Relaxed surfaces of Sr4Li4AsSb3 (Pmn21)

Miller indices refer to the conventional cell with roughly a = 9.5 Å, b = 8.4 Å, c = 7.9 Å. A slab's termination, or an adsorbate's site, needn't be the most stable one. Unless it was free, the lattice is the bulk crystal's, which may come from another functional.

A (010) slab (4 As, 16 Li, 12 Sb and 16 Sr atoms), relaxed in r2SCAN+rVV10:
48
Lattice="7.9272 0 0 0 9.4812 0 0 0 31.3924" pbc="T T F"
Sr 3.672 2.509 7.887
Sr 3.672 6.972 7.887
Sb 1.841 0 8.513
Li 7.244 4.741 8.741
Li 7.022 0 8.763
As 1.909 4.741 8.84
Li 0.97 2.409 9.645
Li 0.97 7.073 9.645
Sb 6.121 2.382 10.078
Sb 6.121 7.1 10.078
Sr 3.909 0 11.104
Sr 3.948 4.741 11.236
Sr 7.885 0 11.944
Sr 0.044 4.741 11.852
Sb 2.206 2.353 12.866
Sb 2.206 7.128 12.866
Li 5.238 2.262 13.022
Li 5.238 7.219 13.022
Li 2.856 0 14.242
Li 2.604 4.741 14.343
As 5.773 0 14.378
Sb 5.769 4.741 14.351
Sr 0.026 2.343 15.363
Sr 0.026 7.139 15.363
Sr 3.989 2.398 16.03
Sr 3.989 7.083 16.03
Sb 1.806 0 17.041
Li 6.568 0 17.05
As 1.81 4.741 17.014
Li 6.82 4.741 17.15
Li 1.274 2.478 18.37
Li 1.274 7.003 18.37
Sb 6.169 2.388 18.526
Sb 6.169 7.094 18.526
Sr 3.921 4.741 19.448
Sr 4.008 0 19.54
Sr 7.912 0 20.157
Sr 7.873 4.741 20.289
Sb 2.158 2.359 21.314
Sb 2.158 7.122 21.314
Li 4.934 2.332 21.747
Li 4.934 7.149 21.747
As 5.873 0 22.552
Li 3.058 4.741 22.629
Li 3.281 0 22.652
Sb 5.804 4.741 22.88
Sr 7.636 2.232 23.505
Sr 7.636 7.249 23.505

A (010) slab (4 As, 16 Li, 12 Sb and 16 Sr atoms), relaxed in r2SCAN+rVV10:
48
Lattice="7.9272 0 0 0 9.4812 0 0 0 31.3544" pbc="T T F"
Sr 0.271 4.741 7.829
Sr 0.166 0 7.996
Sb 2.186 2.355 8.601
Sb 2.186 7.127 8.601
Li 4.979 2.137 8.857
Li 3.42 4.741 8.855
Li 4.979 7.344 8.857
Li 3.159 0 9.713
Sb 5.84 4.741 10.034
As 5.829 0 10.14
Sr 7.92 2.37 11.2
Sr 7.92 7.112 11.2
Sr 3.788 2.566 11.821
Sr 3.788 6.915 11.821
Sb 1.747 0 12.787
Li 6.436 0 12.814
As 1.663 4.741 12.987
Li 6.77 4.741 12.995
Li 1.205 2.442 14.229
Li 1.205 7.039 14.229
Sb 6.05 2.383 14.293
Sb 6.05 7.098 14.293
Sr 3.858 0 15.311
Sr 3.805 4.741 15.356
Sr 7.769 0 15.999
Sr 7.821 4.741 16.043
Li 5.169 2.299 17.126
Sb 2.087 2.358 17.061
Sb 2.087 7.123 17.061
Li 5.169 7.182 17.126
Li 2.806 0 18.36
As 5.626 0 18.367
Li 2.472 4.741 18.54
Sb 5.71 4.741 18.567
Sr 7.751 2.175 19.534
Sr 7.751 7.307 19.534
Sr 3.956 2.371 20.154
Sr 3.956 7.11 20.154
As 1.865 4.741 21.215
Sb 1.877 0 21.32
Li 7.122 4.741 21.641
Li 7.383 0 22.499
Li 1.015 2.604 22.497
Li 1.015 6.878 22.497
Sb 6.15 2.386 22.753
Sb 6.15 7.095 22.753
Sr 4.129 4.741 23.358
Sr 4.235 0 23.525

A (101) slab (4 As, 16 Li, 12 Sb and 16 Sr atoms), relaxed in r2SCAN+rVV10 with the first 24 atoms held:
48
Lattice="8.3392 0 0 0 12.3585 0 0 0 26.3637" pbc="T T F"
Sb 1.302 3.949 10.733
Sb 7.037 10.128 10.733
Sr 0.343 0.702 10.89
Sr 7.996 6.881 10.89
Li 6.879 3.265 11.55
Li 1.46 9.445 11.55
Li 2.665 6.152 11.922
Li 5.675 12.332 11.922
Sr 3.808 2.564 12.389
Sr 4.532 8.743 12.389
Sb 5.484 5.495 12.582
Sb 2.855 11.674 12.582
As 7.048 1.4 13.782
As 1.292 7.579 13.782
Sr 0.343 4.369 13.956
Sr 7.996 10.549 13.956
Li 1.377 0.855 14.433
Li 6.962 7.034 14.433
Li 5.675 3.482 14.856
Li 2.665 9.662 14.856
Sr 4.574 0.042 15.406
Sr 3.765 6.221 15.406
Sb 2.855 2.95 15.621
Sb 5.484 9.129 15.621
Sr 7.907 3.23 7.907
Sr 0.432 9.409 7.907
As 1.124 0.251 7.959
As 7.215 6.43 7.959
Li 1.317 6.062 8.496
Li 7.022 12.241 8.496
Li 2.69 2.103 8.83
Li 5.649 8.282 8.83
Sr 4.675 5.174 9.331
Sr 3.664 11.354 9.331
Sb 5.42 1.868 9.503
Sb 2.919 8.048 9.503
Sb 7.079 5.038 16.789
Sb 1.26 11.217 16.789
Sr 7.872 1.744 16.889
Sr 0.467 7.924 16.889
Li 1.41 4.716 17.527
Li 6.929 10.895 17.527
Li 2.784 0.905 17.785
Li 5.555 7.084 17.785
Sr 4.649 3.735 18.517
Sr 3.69 9.914 18.517
Sb 5.344 0.479 18.618
Sb 2.995 6.658 18.618

A (011) slab (4 As, 16 Li, 12 Sb and 16 Sr atoms), relaxed in r2SCAN+rVV10 with the first 24 atoms held:
48
Lattice="9.4812 0 0 0 11.5058 0 0 0 24.7934" pbc="T T F"
Li 2.287 0.075 10.031
Li 7.194 0.075 10.031
Sb 0 6.321 10.255
As 4.741 6.335 10.255
Li 2.454 4.988 10.83
Li 7.028 4.988 10.83
Sr 0 2.684 11.178
Sr 4.741 2.736 11.172
Sr 2.39 8.534 11.191
Sr 7.091 8.534 11.191
As 0 10.938 11.348
Sb 4.741 10.939 11.333
Sb 2.372 3.584 13.446
Sb 7.109 3.584 13.446
Sr 0 5.992 13.546
Sr 4.741 6.001 13.494
Sr 2.351 0.256 13.591
Sr 7.131 0.256 13.591
Li 0 9.589 13.802
Li 4.741 9.671 14.008
Sb 2.369 8.22 14.507
Sb 7.113 8.22 14.507
Li 4.741 2.811 14.777
Li 0 3.012 14.87
Sr 0 0.448 7.665
Sr 4.741 0.443 7.75
Sb 2.364 9.642 7.831
Sb 7.117 9.642 7.831
Sr 2.429 6.471 7.987
Sr 7.052 6.471 7.987
Li 0 4.078 8.436
Li 4.741 4.14 8.542
Sb 2.378 2.849 8.625
Sb 7.103 2.849 8.625
Li 4.741 8.957 9.006
Li 0 9.058 9.069
Li 2.32 5.557 15.779
Li 7.162 5.557 15.779
As 4.741 0.238 15.952
Sb 0 0.195 16.202
Li 2.506 10.613 16.391
Li 6.975 10.613 16.391
As 0 4.904 16.71
Sr 0 7.946 16.819
Sr 4.741 8.075 16.81
Sr 2.322 2.67 17.004
Sr 7.159 2.67 17.004
Sb 4.741 4.917 16.966

A (001) slab (4 As, 16 Li, 12 Sb and 16 Sr atoms), relaxed in r2SCAN+rVV10 with the first 20 atoms held:
48
Lattice="8.3392 0 0 0 9.4812 0 0 0 31.2103" pbc="T T F"
Li 2.665 2.454 12.923
Li 2.665 7.028 12.923
Sb 1.302 0 13.424
As 1.292 4.741 13.434
Sb 5.484 2.372 13.851
Sb 5.484 7.109 13.851
Li 6.962 4.741 14.284
Li 6.879 0 14.49
Sr 3.808 0 15.583
Sr 0.343 2.39 15.627
Sr 3.765 4.741 15.552
Sr 0.343 7.091 15.627
Li 5.675 2.287 16.887
Li 5.675 7.194 16.887
As 7.048 0 17.398
Sb 7.037 4.741 17.388
Sb 2.855 2.369 17.815
Sb 2.855 7.113 17.815
Li 1.377 0 18.247
Li 1.46 4.741 18.453
Sr 0.373 2.237 8.019
Sr 0.373 7.244 8.019
Li 5.419 2.213 9.008
Li 5.419 7.269 9.008
Sb 7.076 4.741 9.252
As 7.152 0 9.429
Sb 2.823 2.348 9.945
Sb 2.823 7.133 9.945
Li 1.519 4.741 10.313
Li 1.465 0 10.459
Sr 4.512 4.741 11.507
Sr 4.567 0 11.552
Sr 8.04 2.418 11.722
Sr 8.04 7.063 11.722
Sr 4.557 0 19.495
Sr 4.503 4.741 19.526
Sr 8.005 2.373 19.678
Sr 8.005 7.108 19.678
Li 2.614 2.425 20.827
Li 2.614 7.057 20.827
As 1.373 4.741 21.119
Sb 1.339 0 21.293
Sb 5.425 2.397 21.959
Sb 5.425 7.084 21.959
Li 7.304 4.741 22.224
Li 7.124 0 22.301
Sr 3.52 4.741 23.152
Sr 3.731 0 23.272

A (100) slab (4 As, 16 Li, 12 Sb and 16 Sr atoms), relaxed in r2SCAN+rVV10 with the first 24 atoms held:
48
Lattice="7.9272 0 0 0 8.3392 0 0 0 32.0753" pbc="T T F"
Sb 1.771 1.302 12.441
Li 6.594 1.377 12.441
Sr 3.93 3.808 12.441
Sr 7.862 4.574 12.441
Li 2.837 6.879 12.441
As 5.745 7.048 12.441
Li 5.234 5.675 14.728
Sr 3.974 0.343 14.831
Sb 6.162 2.855 14.809
Sb 2.198 5.484 14.813
Sr 0.01 7.996 14.791
Li 1.27 2.665 14.894
As 1.781 1.292 17.181
Li 6.8 1.46 17.181
Sr 3.899 3.765 17.181
Sr 7.893 4.532 17.181
Li 2.631 6.962 17.181
Sb 5.735 7.037 17.181
Sr 3.974 0.343 19.532
Li 1.27 2.665 19.468
Sb 2.198 5.484 19.55
Sb 6.162 2.855 19.553
Li 5.234 5.675 19.635
Sr 0.01 7.996 19.571
Li 7.828 0.288 6.769
Li 3.54 8.279 6.758
Sb 5.816 6.819 7.524
As 1.868 1.609 7.747
Sr 0.036 4.308 7.847
Sr 3.959 3.924 7.869
Sr 3.961 0.244 9.976
Sr 7.915 8.1 9.989
Li 1.409 2.71 10.104
Sb 6.134 2.83 10.073
Sb 2.174 5.527 10.055
Li 5.36 5.677 10.194
Li 2.55 6.883 21.845
Sb 1.815 1.342 21.927
Li 6.48 1.381 21.857
As 5.813 7.042 21.86
Sr 7.883 4.439 22.018
Sr 3.984 3.955 22.076
Sr 4.031 0.075 24.027
Sr 7.88 8.065 24.048
Sb 2.15 5.694 24.445
Sb 6.099 2.56 24.452
Li 0.366 3.867 25.345
Li 4.212 4.229 25.444

A (021) slab (6 As, 24 Li, 18 Sb and 24 Sr atoms), relaxed in r2SCAN+rVV10 with the first 28 atoms held:
72
Lattice="9.4812 0 0 0 17.9139 0 0 0 26.5205" pbc="T T F"
Li 4.741 2.969 11.367
Li 0 3.19 11.39
Li 2.287 5.872 11.44
Li 7.194 5.872 11.44
Sr 0 8.711 11.69
Sr 4.741 8.759 11.667
Li 0 16.093 11.96
Li 4.741 16.237 12.129
Sr 4.741 12.596 12.819
As 0 5.686 12.893
Sb 4.741 5.682 12.879
Sr 0 12.604 12.871
Sb 2.369 15.022 13.067
Sb 7.113 15.022 13.067
Sb 0 0.961 13.339
As 4.741 0.975 13.334
Sr 2.39 3.358 13.515
Sr 7.091 3.358 13.515
Sb 2.372 10.291 13.548
Sb 7.109 10.291 13.548
Li 2.454 17.798 14.311
Li 7.028 17.798 14.311
Sr 2.351 7.185 14.753
Sr 7.131 7.185 14.753
Li 4.741 9.985 15.058
Li 0 10.206 15.081
Li 2.287 12.888 15.13
Li 7.194 12.888 15.13
Sr 4.718 1.704 8.112
Li -0.001 14.366 8.069
Li 7.2 16.714 8.071
Sr 0.05 1.522 8.246
Li 0.015 9.438 8.465
Li 4.727 9.564 8.547
Sb 4.771 16.62 9.121
Sr 0.001 5.754 9.174
As 9.357 16.588 9.243
Sr 4.744 5.761 9.261
Sb 2.362 7.968 9.337
Sb 7.122 7.971 9.338
Sb 0.021 12.083 9.528
Sb 7.124 3.206 9.641
Sb 2.372 3.215 9.7
Sr 2.682 14.08 9.775
As 4.737 11.805 9.913
Sr 6.844 14.018 9.908
Li 7.063 10.706 10.02
Li 2.423 10.718 10.069
Sr 2.374 0.076 11.054
Sr 7.088 0.131 11.143
Sr 4.743 15.822 15.345
Sr 9.475 15.885 15.331
Sr 4.882 1.878 16.378
Li 4.728 5.426 16.373
Sr 9.3 1.833 16.648
Sb 7.095 4.189 16.672
Li 0.007 5.361 16.746
As 0.02 12.856 16.652
Sb 2.385 4.034 16.835
As 4.725 8.079 16.9
Sb 4.734 12.762 16.86
Sb 0.005 8.102 17.176
Sr 2.443 10.212 17.197
Sr 7.024 10.191 17.194
Sb 7.09 17.273 17.228
Sb 2.409 17.431 17.394
Li 2.565 6.7 17.937
Li 6.904 6.688 17.915
Sr 2.218 14.295 18.214
Sr 7.279 14.256 18.206
Li 4.806 17.202 18.536
Li 2.458 2.034 18.615

A (230) slab (10 As, 40 Li, 30 Sb and 40 Sr atoms), relaxed in r2SCAN+rVV10:
120
Lattice="7.9272 0 0 0 32.9727 0 0 0 25.6893" pbc="T T F"
Li 3.5 22.962 6.847
Li 0.742 31.46 7.125
Li 0.885 14.79 7.435
Sb 1.684 29.025 7.664
Sb 2.303 20.837 7.843
Sb 2.285 4.537 7.916
Li 3.123 7.079 7.89
Sr 4.053 18.08 7.925
Sr 7.925 26.272 7.897
Sr 4.096 1.823 7.979
Sb 5.701 23.965 8.024
Li 6.859 29.597 7.979
Sb 6.226 32.344 8.013
Li 5.06 5.201 8.072
Sr 7.785 9.852 8.068
Sb 6.26 15.745 8.115
As 1.6 12.52 8.177
Li 6.967 13.065 8.249
Li 5.085 21.226 8.322
Sr 0.144 2.058 8.458
As 5.578 7.704 8.486
Sr 3.793 26.605 8.479
Sr 3.819 10.309 8.603
Sr 0.071 18.503 8.59
Sr 3.804 30.611 9.598
Sr 0.098 22.37 9.826
Sr 0.039 5.956 9.885
Sr 3.805 14.079 9.861
Li 1.178 28.042 10.258
Sb 6.072 28.138 10.291
Sb 2.315 0.583 10.419
Sb 5.833 3.433 10.422
Li 2.927 19.826 10.359
As 5.819 19.824 10.409
As 1.629 25.332 10.429
Li 2.64 3.423 10.479
Sb 1.677 8.753 10.53
Li 1.163 11.56 10.491
Sb 6.069 11.646 10.536
Sb 2.31 17.023 10.478
Li 6.644 25.296 10.506
Li 5.322 0.52 10.631
Li 5.34 17.091 10.594
Sr 3.862 22.923 10.622
Li 6.484 8.804 10.697
Sr 7.852 31.144 10.703
Sr 7.91 14.571 10.827
Sr 3.984 6.281 10.924
Sr 3.822 26.604 12.432
Sb 2.171 29.503 12.537
Sr 0.104 1.857 12.587
Sr 0.087 18.352 12.592
Sb 1.803 21.23 12.627
As 1.871 4.683 12.745
Sr 3.871 10.085 12.701
Li 6.759 21.372 12.745
Li 1.086 23.952 12.69
Li 3.08 32.134 12.714
Sb 2.126 12.985 12.807
Li 5.081 29.814 12.758
Li 1.117 7.248 12.931
Li 2.795 15.69 12.944
Sb 6.089 24.078 12.882
As 5.834 32.379 12.944
Li 7.044 4.928 12.976
Li 5.049 13.11 12.999
Sr 7.835 26.977 12.988
Sr 4.067 2.232 13.102
Sb 5.766 15.832 13.062
Sr 4.05 18.71 13.097
Sb 6.134 7.559 13.152
Sr 7.786 10.458 13.257
Sr 0.02 30.782 14.766
Sr 3.946 22.491 14.862
Sr 3.889 5.918 14.986
Li 2.521 28.258 14.992
Li 1.358 3.569 15.058
Sr 7.825 14.139 15.067
Li 1.376 19.972 15.095
Li 6.604 0.667 15.21
Li 2.681 11.766 15.184
Sb 6.274 20.039 15.211
Sb 2.105 25.417 15.153
Li 5.127 25.502 15.199
Sb 5.64 28.309 15.16
Sb 1.87 0.656 15.268
Sb 6.279 3.507 15.27
As 5.593 11.73 15.26
As 1.855 17.239 15.28
Li 6.891 17.237 15.331
Sb 2.109 8.924 15.399
Li 5.142 9.02 15.431
Sr 7.768 22.983 15.828
Sr 4.003 31.106 15.804
Sr 4.062 14.692 15.864
Sr 7.768 6.451 16.091
Sr 4.034 18.559 17.099
Sr 7.783 26.754 17.086
Sr 4.107 2.031 17.231
Sr 7.756 10.457 17.21
As 1.614 29.358 17.204
Li 1.121 15.836 17.367
Li 3.004 23.998 17.441
As 5.564 24.542 17.512
Sb 2.297 21.317 17.575
Sr 3.821 27.21 17.621
Li 1.097 31.861 17.618
Sr 0.132 2.267 17.71
Sb 2.263 4.718 17.676
Li 2.895 7.465 17.71
Sb 1.737 13.097 17.665
Sr 3.961 10.79 17.793
Sb 6.267 16.225 17.846
Sr 0.089 18.982 17.764
Li 7.087 29.984 17.8
Sb 6.248 32.525 17.773
Sb 5.648 8.037 18.026
Li 4.849 22.272 18.254
Li 4.705 5.602 18.565
Li 7.463 14.1 18.842

A (111) slab (6 As, 24 Li, 18 Sb and 24 Sr atoms), relaxed in r2SCAN+rVV10 with the first 29 atoms held:
72
Lattice="11.5058 0 0 5.4617 11.0862 0 0 0 30.1889" pbc="T T F"
Sr 2.972 3.406 12.244
Sb 8.747 8.704 12.614
As 5.171 5.902 12.661
Sr 5.514 0.142 13.019
Li 1.917 0.009 13.238
Sr 8.769 5.427 13.445
Sb 12.073 5.343 13.584
Li 11.43 8.116 13.742
Sb 7.922 2.222 14.163
Li 13.955 10.542 14.151
Sr 11.25 2.129 14.276
Li 6.518 7.559 14.339
Sr 14.478 7.427 14.68
Sb 3.286 1.669 15.069
Sb 5.185 9.956 15.118
Sr 5.505 4.223 15.431
Li 13.34 3.956 15.872
Sr 8.822 9.477 15.908
Li 5.969 0.941 16.112
As 12.073 9.389 16.053
Li 8.695 3.558 16.529
Sb 7.922 6.274 16.618
Sr 11.25 6.217 16.753
Li 1.056 0.67 16.882
Sr 9.016 0.429 17.157
Sb 3.286 5.726 17.527
As 11.215 2.924 17.575
Sr 5.514 8.25 17.933
Li 13.423 8.117 18.152
Sb 8.903 0.637 7.757
Sr 10.721 3.328 8.04
Sr 14.458 8.491 8.328
Li 7.287 2.615 8.566
Sb 6.139 8.36 8.766
Li 16.71 10.967 8.874
Sb 13.352 5.268 9.113
Li 2.511 2.665 9.292
Li 12.235 10.955 9.334
Sr 5.235 5.275 9.451
Sr 8.311 10.482 9.902
Sb 5.088 1.874 10.139
Sb 8.704 4.61 10.175
Sr 11.001 7.027 10.648
Li 7.461 7.015 10.821
As 0.674 1.325 11.073
Sr 8.985 1.364 11.058
Li 11.474 3.894 11.15
Li 14.173 6.547 11.543
Sb 13.328 9.252 11.598
Sr 5.191 9.095 11.832
Li 6.538 3.612 11.928
Sr 3.338 2.477 18.387
Sb 6.705 2.382 18.59
Li 5.931 5.115 18.676
Li 8.469 7.599 19.031
Sr 11.166 10.229 19.071
Sb 7.838 10.317 19.159
Li 12.519 4.565 19.299
Sr 8.988 4.621 19.586
Sb 11.292 7.009 20.023
Sb 14.868 9.776 20.065
Sr 11.583 1.278 20.234
Sr 3.306 6.391 20.805
Li 7.7 0.66 20.913
As 6.635 6.386 20.863
Li 5.875 8.81 20.947
Li 3.331 0.75 21.426
Sb 2.353 3.304 21.435
Li 12.617 9.113 21.689
Sr 5.566 3.099 21.779
Sr 9.206 8.499 21.953
As 11.047 11.028 22.116

A (120) slab (6 As, 24 Li, 18 Sb and 24 Sr atoms), relaxed in r2SCAN+rVV10:
72
Lattice="7.9272 0 0 0 20.715 0 0 0 26.3942" pbc="T T F"
Li 0.869 3.642 7.368
Li 7.054 1.514 7.755
Li 3.519 11.686 7.842
Sr 3.484 19.862 7.751
As 1.681 1.432 7.947
Sb 6.261 4.377 8.12
Sr 4.037 6.689 8.253
Sb 2.314 9.464 8.548
Sr 0.07 7.039 8.978
Li 5.11 9.763 9.037
Sb 5.741 12.534 9.097
Sr 0.067 14.778 9.327
Li 0.76 20.366 9.413
Sb 1.742 17.623 9.462
Sr 3.881 2.55 9.748
Li 6.875 18.045 9.709
Sb 5.948 20.612 9.898
Sr 3.852 15.043 9.969
Sr 0.055 2.772 10.561
Sb 2.319 5.361 10.683
Sr 0.111 10.687 10.741
Li 5.393 5.397 10.761
Li 2.914 8.12 10.914
As 5.833 8.136 10.955
Sr 3.916 11.096 11.57
As 1.676 13.571 11.698
Li 6.701 13.511 11.791
Sr 3.824 18.891 11.786
Sb 6.131 16.326 11.921
Li 1.201 16.208 11.96
Sb 2.14 1.015 12.465
Sr 7.781 19.294 12.522
Li 5.047 1.09 12.634
Li 2.783 3.69 12.931
Sr 0.107 6.363 12.935
Sb 5.796 3.777 13.011
Sb 1.833 9.241 13.383
Sr 4.071 6.656 13.46
Li 6.747 9.329 13.464
Li 1.084 11.928 13.761
Sb 6.104 12.003 13.929
Sr 3.817 14.439 13.873
Li 5.165 17.526 14.434
Sb 2.167 17.407 14.473
Sr 7.787 14.842 14.609
Li 2.737 20.222 14.603
As 5.64 20.163 14.696
Sr 7.879 1.922 14.824
As 1.869 4.883 15.439
Li 6.878 4.898 15.48
Li 1.429 7.621 15.633
Sr 4.075 2.332 15.653
Sb 6.282 7.657 15.712
Sr 4.018 10.247 15.833
Sr 7.816 18.69 16.425
Sb 1.984 13.121 16.496
Sr 7.844 10.468 16.646
Li 2.911 15.688 16.686
Sb 5.705 16.111 16.933
Li 4.724 13.367 16.981
Sr 4.03 18.955 17.067
Sb 1.777 0.484 17.297
Li 1.147 3.255 17.358
Sr 4.034 5.979 17.416
Sb 6.278 3.554 17.846
Sr 0.074 6.33 18.141
Sb 2.297 8.641 18.275
As 5.644 11.587 18.447
Li 7.482 1.333 18.552
Li 3.09 11.504 18.639
Sr 7.448 13.871 18.643
Li 4.833 9.376 19.026
